Relaxed structures: amorphous Mo57Ta25Zr18

A learned potential made each cell by melting and quenching, and DFT then relaxed it at 0 K.

A cell of the glass, with its volume free (Mo56Ta24Zr18), relaxed in r2SCAN:
98
Lattice="12.0653 0 0 0 12.0653 0 0 0 12.0653" pbc="T T T"
Mo 2.727 1.839 0.006
Zr 5.244 3.377 0.018
Zr 5.316 11.885 0.006
Mo 6.045 6.233 0.436
Mo 3.046 9.687 0.463
Ta 1.124 4.341 0.8
Zr 0.94 7.52 0.92
Mo 7.888 9.957 0.977
Ta 8.304 4.712 1.056
Ta 10.476 8.726 1.097
Mo 0.807 1.047 1.387
Zr 10.499 2.694 1.372
Ta 10.283 11.638 1.369
Mo 7.581 2.198 1.531
Mo 3.629 5.519 1.589
Mo 2.899 11.737 2.04
Ta 5.021 10.131 2.327
Ta 4.992 1.39 2.391
Mo 10.998 5.699 2.447
Mo 3.034 3.101 2.508
Zr 8.377 7.202 2.488
Mo 5.494 7.398 2.469
Ta 0.664 10.264 2.49
Mo 7.319 11.894 2.641
Ta 6.152 4.34 2.891
Mo 2.905 8.067 2.853
Mo 0.253 3.194 3.237
Mo 1.619 5.643 3.211
Zr 9.747 10.117 3.72
Mo 11.783 0.479 3.77
Mo 9.39 1.189 3.769
Zr 9.028 4.209 3.993
Mo 6.962 9.5 4.022
Zr 12.023 8.024 4.083
Mo 2.298 0.906 4.291
Mo 6.949 1.934 4.379
Ta 4.259 5.455 4.407
Mo 2.814 10.338 4.677
Mo 6.845 6.483 4.784
Mo 4.677 8.598 4.762
Ta 5.043 11.859 4.797
Mo 4.533 2.64 4.919
Mo 11.732 5.398 5.068
Ta 1.981 3.65 5.166
Mo 9.465 7.039 5.282
Mo 7.797 11.583 5.524
Mo 11.264 2.761 5.607
Mo 0.529 10.429 5.607
Zr 2.205 6.773 5.743
Ta 6.622 4.093 6.08
Mo 10.45 0.103 6.219
Mo 10.317 9.418 6.244
Mo 8.779 2.097 6.337
Mo 7.557 8.555 6.311
Mo 0.846 1.17 6.527
Mo 9.869 4.836 6.813
Ta 5.547 10.222 7.032
Zr 5.022 7.277 7.13
Ta 3.847 4.688 7.195
Ta 2.582 9.104 7.236
Ta 6.326 1.153 7.304
Mo 3.299 2.241 7.332
Zr 11.998 7.442 7.639
Zr 2.92 11.697 7.563
Zr 0.824 4.332 7.801
Ta 7.721 6.083 7.895
Ta 8.555 10.539 7.859
Mo 11.043 2.384 8.386
Mo 8.251 3.356 8.402
Mo 9.503 8.021 8.499
Zr 11.87 10.83 8.667
Mo 5.573 3.455 8.798
Mo 2.676 6.75 8.753
Ta 9.145 0.75 9.031
Mo 6.971 8.661 9.131
Mo 1.46 1.518 9.283
Ta 10.289 5.351 9.399
Mo 4.321 1.142 9.698
Zr 4.246 9.512 9.684
Ta 6.712 11.265 9.732
Zr 5.456 6.188 9.864
Zr 2.961 4.044 10.119
Mo 1.615 8.787 10.073
Mo 6.917 1.858 10.37
Mo 0.821 5.993 10.374
Mo 11.239 8.048 10.531
Mo 7.649 4.579 10.576
Mo 0.1 3.332 10.675
Ta 9.544 10.282 10.728
Mo 9.478 2.902 10.881
Mo 2.307 11.688 10.85
Ta 11.358 0.716 11.037
Zr 8.476 7.281 11.185
Ta 3.385 7.17 11.586
Mo 0.279 10.354 11.835
Mo 8.436 0.463 11.85
Mo 5.925 8.818 11.851
Mo 10.672 5.545 12.051

A cell of the glass, with its volume free (Mo58Ta26Zr18), relaxed in r2SCAN:
102
Lattice="12.2113 0 0 0 12.2113 0 0 0 12.2113" pbc="T T T"
Mo 11.185 3.267 0.223
Ta 8.861 1.59 0.288
Mo 6.26 0.153 0.462
Ta 1.015 4.95 0.549
Mo 11.42 0.468 0.741
Mo 8.883 11.147 0.662
Mo 1.649 11.337 0.843
Mo 3.204 6.401 0.926
Mo 3.485 3.583 1.139
Ta 10.402 6.313 1.215
Mo 3.788 0.973 1.346
Ta 5.593 7.57 1.374
Ta 11.272 9.861 1.393
Zr 6.331 2.754 1.607
Zr 4.398 10.407 1.814
Zr 8.496 8.478 1.977
Ta 1.298 2.09 2.08
Mo 7.591 5.79 2.061
Mo 9.038 3.83 2.335
Mo 1.757 9.51 2.473
Mo 10.644 1.742 2.693
Mo 11.647 4.349 2.798
Ta 5.064 5.137 2.789
Zr 0.601 7.07 2.805
Mo 6.998 10.488 2.818
Mo 8.131 1.017 2.878
Mo 9.522 11.128 3.181
Mo 5.577 0.403 3.316
Ta 2.192 4.808 3.397
Mo 3.527 7.582 3.435
Ta 0.05 11.69 3.414
Mo 11.17 8.833 3.839
Ta 3.801 2.598 3.94
Mo 2.691 12.116 4.044
Mo 9.913 6.389 4.117
Mo 6.049 7.99 4.187
Mo 4.51 10.333 4.594
Zr 0.507 2.363 4.708
Ta 7.421 5.69 4.74
Zr 6.701 2.767 4.858
Ta 9.717 3.521 4.933
Mo 8.554 9.014 4.903
Ta 1.392 9.547 5.192
Mo 10.245 0.964 5.272
Mo 12.009 5.187 5.268
Ta 4.546 5.451 5.392
Mo 1.791 6.738 5.601
Mo 10.639 10.653 5.618
Zr 7.755 11.991 5.627
Mo 4.989 0.457 5.989
Mo 0.59 0.02 6.16
Mo 2.117 4.185 6.188
Ta 3.867 8.215 6.22
Ta 11.207 7.882 6.422
Mo 2.569 1.507 6.46
Mo 8.313 7.368 6.715
Zr 6.259 9.615 6.71
Mo 4.523 3.248 6.921
Mo 9.787 5.227 6.95
Mo 7.409 4.29 7.254
Mo 11.63 2.831 7.368
Zr 3.143 10.957 7.353
Mo 8.944 2.281 7.498
Ta 5.898 6.68 7.588
Mo 6.415 1.638 7.672
Mo 1.74 8.276 7.84
Ta 0.035 10.34 7.839
Ta 10.359 0.223 8.01
Zr 9.226 9.736 8.106
Zr 0.266 5.651 8.171
Ta 3.329 5.981 8.168
Mo 2.529 3.181 8.727
Zr 1.035 0.703 8.932
Mo 4.07 1.116 9.002
Mo 9.721 6.866 9.023
Zr 6.272 11.416 9.132
Ta 4.357 8.858 9.18
Mo 5.269 4.193 9.27
Mo 7.148 8.417 9.322
Mo 11.817 8.307 9.408
Ta 10.001 4.009 9.466
Mo 7.516 5.487 9.518
Mo 0.538 3.783 10.139
Ta 1.827 9.999 10.12
Mo 10.664 1.659 10.247
Zr 7.295 2.364 10.199
Mo 2.025 7.004 10.376
Mo 8.584 11.566 10.508
Mo 5.029 6.894 10.614
Zr 11.355 11.105 10.733
Mo 3.099 4.645 10.873
Mo 11.232 5.997 10.918
Ta 3.964 11.47 11.132
Mo 4.553 2.271 11.205
Zr 9.626 8.711 11.254
Zr 1.737 1.741 11.534
Mo 7.74 6.824 11.732
Zr 6.446 9.641 11.732
Mo 8.733 4.295 11.976
Ta 5.795 4.923 12.016
Ta 0.529 8.126 12.131
Mo 3.381 8.841 12.051

A cell of the glass, with its volume free (Mo56Ta24Zr18), relaxed in r2SCAN:
98
Lattice="12.0654 0 0 0 12.0654 0 0 0 12.0654" pbc="T T T"
Mo 11.037 0.386 0.107
Mo 1.358 2.569 0.059
Zr 1.632 5.422 0.23
Mo 8.467 0.802 0.426
Mo 8.98 5.404 0.355
Ta 11.313 7.414 0.473
Mo 8.279 8.203 0.524
Mo 3.899 6.837 0.779
Ta 6.979 10.749 0.754
Mo 10.644 2.849 0.874
Mo 5.081 4.215 0.854
Mo 5.53 8.559 0.968
Ta 5.591 1.256 1.243
Mo 7.843 2.915 1.579
Mo 9.481 10.32 1.618
Ta 11.326 5.072 1.847
Mo 2.858 0.306 1.894
Mo 6.781 6.28 1.94
Mo 3.269 2.815 2.03
Mo 2.764 9.726 2.018
Zr 0.099 10.394 2.008
Mo 0.55 1.311 2.214
Mo 1.504 7.262 2.409
Mo 5.017 10.794 2.629
Ta 9.936 0.894 2.854
Mo 3.745 5.442 2.858
Zr 9.738 7.444 2.935
Mo 8.927 4.539 2.996
Mo 1.349 4.265 3.232
Ta 5.901 3.69 3.331
Zr 7.27 9.053 3.419
Zr 7.309 0.157 3.545
Zr 4.334 8.066 3.826
Ta 4.657 1.185 4.126
Mo 9.909 10.432 4.114
Mo 11.913 6.406 4.265
Zr 11.14 3.001 4.427
Mo 2.792 11.021 4.429
Ta 7.261 6.093 4.518
Ta 1.806 1.613 4.609
Mo 11.983 12.015 4.554
Zr 0.718 9.077 4.666
Ta 3.395 3.739 4.87
Zr 8.094 2.932 5.174
Ta 2.254 6.412 5.256
Mo 5.242 10.643 5.352
Mo 9.94 5.416 5.494
Ta 9.464 7.997 5.858
Mo 9.464 0.8 5.954
Mo 7.899 10.278 5.974
Ta 4.827 5.874 6.127
Mo 6.421 8.114 6.061
Mo 5.535 3.157 6.271
Ta 0.655 4.535 6.393
Ta 3.536 0.932 6.707
Ta 10.755 10.758 6.689
Zr 3.437 8.828 6.814
Zr 6.558 0.598 6.895
Ta 1.46 11.077 6.912
Zr 0.18 1.605 7.121
Mo 7.772 5.546 7.057
Mo 0.704 7.787 7.069
Mo 3 3.653 7.569
Zr 10.139 3.526 7.802
Ta 10.74 6.282 8.114
Mo 5.85 10.009 8.182
Mo 8.417 10.765 8.288
Mo 7.547 2.772 8.376
Ta 2.672 6.355 8.359
Mo 8.352 8.121 8.386
Ta 5.718 7.295 8.47
Mo 9.56 0.918 8.633
Mo 5.541 4.723 8.674
Mo 11.111 9.018 8.673
Mo 4.95 2.195 8.89
Mo 3.89 11.57 8.89
Mo 0.838 4.256 9.136
Mo 11.875 11.518 9.233
Ta 2.193 1.494 9.293
Ta 1.947 9.525 9.378
Mo 8.372 5.118 9.514
Mo 0.574 7.119 10.058
Ta 11.639 2.06 10.178
Zr 6.648 0.346 10.251
Mo 3.905 7.92 10.299
Zr 3.569 4.295 10.51
Mo 9.625 7.443 10.492
Mo 6.836 9.124 10.48
Mo 9.015 2.739 10.763
Mo 11.014 4.881 10.802
Zr 9.257 10.588 10.773
Mo 6.516 3.243 11.111
Zr 6.388 6.267 11.214
Mo 3.886 1.539 11.342
Mo 11.678 9.65 11.326
Zr 4.255 10.711 11.55
Ta 1.485 11.823 11.59
Mo 1.807 8.626 11.995

A cell of the glass, with its volume free (Mo58Ta26Zr18), relaxed in r2SCAN:
102
Lattice="12.2122 0 0 0 12.2122 0 0 0 12.2122" pbc="T T T"
Ta 7.43 1.386 0.023
Mo 1.5 6.84 0.224
Mo 10.143 3.449 0.318
Zr 0.537 4.039 0.462
Zr 8.324 6.395 0.51
Mo 4.771 1.026 0.711
Mo 11.569 8.066 0.872
Mo 1.773 9.398 0.898
Mo 4.48 10.314 1.265
Mo 2.134 11.889 1.364
Mo 12.093 1.232 1.611
Mo 7.933 3.813 1.573
Zr 9.271 9.342 1.642
Mo 9.548 0.262 1.733
Ta 2.517 2.242 1.774
Ta 6.971 11.178 1.752
Mo 10.89 5.744 1.903
Mo 6.617 8.16 2.144
Mo 5.891 5.713 2.202
Zr 3.754 7.612 2.229
Ta 5.144 3.149 2.448
Mo 11.904 10.573 2.542
Zr 2.451 5.065 2.767
Mo 7.309 1.482 2.862
Mo 4.47 0.355 3.126
Zr 10.101 3.174 3.098
Mo 0.82 7.655 3.153
Mo 8.725 6.269 3.351
Mo 2.451 10.007 3.471
Mo 0.677 3.015 3.684
Mo 10.522 8.293 3.802
Mo 5.015 9.761 3.825
Ta 1.766 0.344 4.005
Mo 9.273 11.098 4.138
Ta 11.266 0.643 4.161
Mo 7.284 4.238 4.171
Mo 7.867 9.07 4.382
Mo 11.313 5.399 4.457
Ta 3.305 2.705 4.599
Mo 4.51 4.974 4.82
Zr 6.146 7.039 4.783
Mo 6.495 11.723 4.755
Ta 2.85 7.348 5.019
Mo 12.06 10.274 4.992
Ta 8.813 1.575 5.246
Ta 6.01 2.097 5.301
Mo 1.317 5.099 5.48
Ta 11.962 7.638 5.848
Mo 11.555 2.644 5.893
Mo 9.216 4.123 5.856
Ta 3.93 12.146 5.882
Mo 9.236 6.618 5.979
Mo 2.454 9.683 5.966
Ta 9.589 9.385 6.476
Mo 6.431 4.842 6.635
Zr 5.717 9.667 6.642
Mo 1.839 2.492 6.702
Ta 10.841 12.017 6.829
Ta 1.356 12.06 6.888
Ta 8.112 11.851 7.027
Ta 4.435 7.238 7.293
Ta 11.693 4.935 7.439
Mo 4.472 2.658 7.47
Ta 3.003 4.894 7.475
Mo 7.339 7.338 7.611
Mo 0.144 9.633 7.687
Ta 1.53 7.304 7.78
Ta 5.592 0.152 7.998
Mo 7.101 2.68 7.95
Zr 9.744 2.233 8.118
Mo 8.785 5.132 8.334
Ta 10.559 7.634 8.488
Zr 3.189 9.946 8.645
Mo 0.306 1.858 8.663
Mo 3.086 0.781 8.897
Zr 7.744 9.727 9.053
Ta 10.317 10.705 9.25
Zr 5.598 5.097 9.342
Mo 5.52 8.21 9.491
Mo 7.796 0.618 9.63
Mo 2.241 3.349 9.597
Mo 0.572 11.55 9.56
Mo 3.211 6.924 9.87
Ta 11.362 3.682 10.04
Mo 1.003 5.682 9.976
Mo 7.881 6.866 10.128
Ta 0.641 8.731 10.309
Zr 5.05 2.101 10.359
Ta 8.2 3.59 10.515
Zr 5.578 11.262 10.871
Zr 10.728 6.125 11.036
Mo 9.765 8.717 11.041
Zr 10.383 1.122 11.06
Mo 2.653 11.343 11.096
Mo 1.466 1.595 11.383
Mo 3.71 8.83 11.472
Mo 8.58 11.079 11.575
Mo 6.862 8.924 11.907
Zr 3.474 4.492 12.005
Mo 5.256 6.783 11.96
Mo 6.149 4.136 12.098
Zr 11.733 10.972 12.113

A cell of the glass, with its volume free (Mo56Ta24Zr18), relaxed in r2SCAN:
98
Lattice="12.0742 0 0 0 12.0742 0 0 0 12.0742" pbc="T T T"
Zr 11.457 10.74 0.033
Mo 1.987 0.298 0.139
Mo 11.654 1.747 0.337
Mo 3.521 8.237 0.3
Mo 0.391 4.385 0.377
Zr 6.853 0.65 0.676
Zr 8.858 2.993 0.692
Mo 7.077 5.414 1.028
Mo 10.671 8.018 0.981
Mo 4.409 11.091 1.047
Mo 4.118 1.916 1.065
Zr 3.565 5.049 1.108
Mo 10.224 5.45 1.291
Mo 0.935 6.897 1.376
Zr 6.014 8.379 1.508
Mo 9.598 0.102 1.708
Ta 1.864 9.855 1.725
Mo 1.619 2.539 1.817
Mo 6.136 3.309 2.213
Ta 8.92 9.417 2.32
Ta 0.268 0.081 2.589
Mo 8.331 6.92 2.727
Mo 3.458 7.33 2.673
Ta 10.868 2.477 2.926
Mo 2.824 0.417 3.061
Ta 0.966 4.888 3.1
Mo 11.624 9.454 3.089
Mo 4.05 9.809 3.248
Mo 5.251 0.98 3.336
Ta 8.485 4.343 3.322
Mo 7.958 1.589 3.356
Zr 6.917 10.897 3.505
Mo 3.728 3.139 3.677
Zr 5.605 5.736 3.681
Ta 10.925 6.904 3.776
Mo 6.452 8.242 4.238
Mo 1.522 7.697 4.254
Zr 9.941 11.524 4.339
Mo 10.738 4.313 4.748
Ta 1.343 2.59 4.817
Mo 3.045 5.382 4.862
Mo 9.212 8.893 4.946
Zr 1.503 10.751 4.899
Ta 6.595 3.614 5.387
Mo 3.756 8.353 5.506
Mo 11.163 1.361 5.613
Mo 8.916 2.493 5.648
Mo 4.876 10.656 5.649
Mo 5.989 0.997 5.748
Zr 8.441 6.187 5.723
Ta 3.374 0.861 6.05
Ta 0.461 5.423 6.11
Mo 11.939 8.163 6.054
Mo 4.173 3.701 6.411
Ta 5.402 6.338 6.648
Mo 6.695 8.768 6.587
Zr 8.13 11.257 6.817
Mo 11.32 10.748 6.885
Mo 0.909 0.613 7.141
Ta 2.538 6.625 7.25
Mo 2.528 9.829 7.319
Mo 11.479 3.196 7.386
Ta 9.745 8.677 7.526
Mo 7.259 1.73 7.653
Mo 2.079 3.107 7.752
Mo 9.008 4.068 7.839
Ta 5.087 11.282 8.192
Mo 9.821 1.256 8.293
Mo 10.69 5.986 8.254
Mo 6.447 4.444 8.39
Ta 4.336 8.299 8.53
Ta 4.729 2.239 8.551
Zr 7.787 6.79 8.594
Ta 0.596 7.919 8.705
Mo 2.722 0.403 8.923
Ta 3.938 4.991 9.109
Mo 0.825 4.854 9.238
Mo 0.335 10.432 9.248
Zr 7.26 9.329 9.266
Mo 9.87 10.919 9.401
Mo 7.374 12.009 9.74
Zr 0.146 1.04 9.785
Ta 7.82 2.498 10.018
Ta 10.663 3.44 10.24
Mo 10.252 8.46 10.181
Zr 2.954 10.126 10.497
Mo 2.311 6.459 10.64
Ta 8.546 5.143 10.672
Ta 4.69 0.598 10.776
Zr 2.476 2.941 10.854
Zr 5.561 6.797 10.867
Mo 11.357 6.23 10.959
Mo 9.55 0.767 11.176
Zr 5.647 3.624 11.347
Mo 5.774 10.058 11.281
Mo 0.875 8.39 11.371
Ta 8.294 7.61 11.844
Mo 8.437 10.26 11.84

A cell of the glass, with its volume free (Mo58Ta26Zr18), relaxed in r2SCAN:
102
Lattice="12.1933 0 0 0 12.1933 0 0 0 12.1933" pbc="T T T"
Mo 6.951 0.278 0.072
Zr 0.178 7.166 0.063
Mo 4.546 6.451 0.377
Mo 4.671 1.711 0.622
Mo 9.495 1.593 0.749
Ta 2.166 11.726 0.793
Mo 1.588 2.401 0.925
Mo 8.587 4.203 0.917
Ta 6.865 9.746 0.941
Mo 7.635 6.879 1.034
Zr 9.973 8.84 1.255
Ta 5.878 4.391 1.359
Mo 11.111 11.768 1.432
Mo 3.276 4.026 1.637
Mo 4.053 9.555 1.638
Mo 0.911 9.665 1.771
Mo 2.607 7.157 1.893
Mo 1.041 5.093 2.223
Mo 11.476 2.773 2.345
Mo 5.262 11.843 2.331
Zr 7.287 1.939 2.409
Zr 10.231 6.028 2.392
Mo 5.661 7.482 2.464
Ta 8.404 11.239 2.49
Mo 3.114 1.139 2.914
Ta 0.545 0.529 3.208
Ta 0.482 7.731 3.332
Mo 7.181 5.223 3.457
Mo 9.356 3.46 3.569
Ta 8.23 8.344 3.558
Ta 11.07 10.176 3.797
Mo 5.944 9.966 3.918
Ta 9.825 0.728 3.955
Zr 4.972 2.703 3.994
Mo 1.724 3.256 4.009
Zr 4.117 5.587 3.956
Zr 2.382 10.641 3.99
Mo 3.472 8.155 4.185
Zr 11.487 4.833 4.659
Mo 7.094 0.202 4.815
Mo 10.679 7.838 5.065
Mo 11.652 2.079 5.366
Mo 7.901 2.568 5.41
Mo 4.598 12.055 5.402
Zr 8.715 5.829 5.536
Ta 6.223 7.674 5.452
Mo 8.843 10.397 5.457
Ta 2.373 1.246 5.656
Zr 1.539 6.062 5.665
Mo 11.964 11.729 5.781
Mo 6.009 4.557 5.901
Mo 1.38 8.681 5.982
Mo 3.375 3.908 6.245
Mo 4.161 9.418 6.356
Mo 5.214 1.954 6.783
Mo 6.475 10.385 6.855
Ta 9.723 0.509 7.016
Ta 4.054 6.745 7.012
Mo 8.759 8.283 7.029
Mo 2.063 10.806 6.99
Mo 0.791 3.612 7.055
Zr 10.21 3.742 7.246
Mo 11.377 6.543 7.238
Ta 11.313 9.588 7.296
Mo 7.066 0.483 7.651
Mo 6.68 5.955 7.828
Zr 0.771 0.915 8.182
Zr 7.524 3.179 8.283
Mo 4.057 12.028 8.353
Mo 3.115 2.427 8.503
Ta 6.28 8.351 8.464
Mo 4.944 4.192 8.646
Ta 2.279 5.115 8.649
Mo 8.748 10.483 8.564
Ta 9.125 6.186 8.74
Zr 1.422 7.931 8.989
Mo 4.054 9.441 9.075
Mo 10.966 11.471 9.168
Mo 11.007 2.256 9.348
Ta 11.764 5.382 9.583
Mo 10.686 8.185 9.627
Ta 5.524 1.393 9.865
Ta 4.189 6.689 9.869
Zr 1.89 10.843 9.921
Ta 8.661 0.949 9.967
Mo 6.609 10.809 10.023
Mo 1.194 3.13 10.218
Ta 9.295 3.831 10.447
Zr 8.24 8.455 10.691
Mo 2.791 1.172 10.844
Ta 6.848 5.554 10.805
Mo 3.984 3.853 11.088
Ta 11.928 0.892 11.397
Mo 5.514 8.428 11.405
Zr 11.943 9.97 11.384
Mo 7.005 2.808 11.531
Ta 4.516 11.215 11.484
Mo 2.063 5.469 11.587
Mo 9.701 6.264 11.588
Mo 2.709 8.713 11.745
Ta 9.25 11.116 11.72
Zr 11.533 4.059 12.182
